Relaxed crystal structures

Dy2Be2GeO7 (P-421m), relaxed in r2SCAN:
{"group": "P-42_1m", "cell": {"a": 7.391, "c": 4.784}, "sites": [["Dy", "4e", 0.1583, 0.6583, 0.4947], ["Be", "4e", 0.3651, 0.8651, 0.0474], ["Ge", "2a", 0, 0, 0], ["O", "2c", 0, 0.5, 0.8138], ["O", "4e", 0.3577, 0.8577, 0.7182], ["O", "8f", 0.0814, 0.1713, 0.7827]]}

Sr2DyTaO6 (P21/c), relaxed in r2SCAN:
{"group": "P2_1/c", "cell": {"a": 5.808, "b": 5.884, "c": 10.071, "beta": 125.02}, "sites": [["Sr", "4e", 0.258, 0.0364, 0.7496], ["Dy", "2a", 0, 0, 0], ["Ta", "2d", 0.5, 0, 0.5], ["O", "4e", 0.1846, 0.0238, 0.2655], ["O", "4e", 0.2677, 0.6971, 0.0411], ["O", "4e", 0.3504, 0.2259, 0.0448]]}

Ba2DySbO6 (Fm-3m), relaxed in r2SCAN:
{"group": "Fm-3m", "cell": {"a": 8.439}, "sites": [["Ba", "8c", 0.25, 0.25, 0.25], ["Dy", "4a", 0, 0, 0], ["Sb", "4b", 0.5, 0.5, 0.5], ["O", "24e", 0.2637, 0, 0]]}

Dy2MgZrO6 (P21/c), relaxed in r2SCAN:
{"group": "P2_1/c", "cell": {"a": 5.399, "b": 5.679, "c": 9.506, "beta": 123.53}, "sites": [["Dy", "4e", 0.2245, 0.0621, 0.7468], ["Mg", "2a", 0, 0, 0], ["Zr", "2d", 0.5, 0, 0.5], ["O", "4e", 0.1265, 0.1946, 0.4359], ["O", "4e", 0.235, 0.6968, 0.4287], ["O", "4e", 0.382, 0.0558, 0.2516]]}

Dy2MgTiO6 (P21/c), relaxed in r2SCAN0:
{"group": "P2_1/c", "cell": {"a": 5.257, "b": 5.551, "c": 9.193, "beta": 124.55}, "sites": [["Dy", "4e", 0.2306, 0.0665, 0.7484], ["Mg", "2a", 0, 0, 0], ["Ti", "2d", 0.5, 0, 0.5], ["O", "4e", 0.147, 0.1886, 0.4454], ["O", "4e", 0.2542, 0.705, 0.4398], ["O", "4e", 0.3679, 0.0407, 0.2569]]}

Dy4Zr3SnO14 (R-3m), relaxed in r2SCAN:
{"group": "R-3m", "cell": {"a": 7.4, "c": 18.113}, "sites": [["Sn", "3a", 0, 0, 0], ["Zr", "9d", 0.5, 0, 0.5], ["Dy", "3b", 0, 0, 0.5], ["Dy", "9e", 0.5, 0, 0], ["O", "6c", 0, 0, 0.3746], ["O", "18h", 0.1434, 0.8566, 0.1978], ["O", "18h", 0.8589, 0.1411, 0.0532]]}

Dy4Ti3SnO14 (R-3m), relaxed in r2SCAN:
{"group": "R-3m", "cell": {"a": 7.193, "c": 17.589}, "sites": [["Sn", "3a", 0, 0, 0], ["Ti", "9d", 0.5, 0, 0.5], ["Dy", "3b", 0, 0, 0.5], ["Dy", "9e", 0.5, 0, 0], ["O", "6c", 0, 0, 0.3758], ["O", "18h", 0.1354, 0.8646, 0.19], ["O", "18h", 0.8562, 0.1438, 0.0561]]}

Dy2MgSnO6 (P21/c), relaxed in r2SCAN:
{"group": "P2_1/c", "cell": {"a": 5.364, "b": 5.666, "c": 9.443, "beta": 124.04}, "sites": [["Dy", "4e", 0.2278, 0.0646, 0.7489], ["Mg", "2a", 0, 0, 0], ["Sn", "2d", 0.5, 0, 0.5], ["O", "4e", 0.1289, 0.1933, 0.4373], ["O", "4e", 0.2436, 0.6966, 0.4337], ["O", "4e", 0.3769, 0.0512, 0.2518]]}
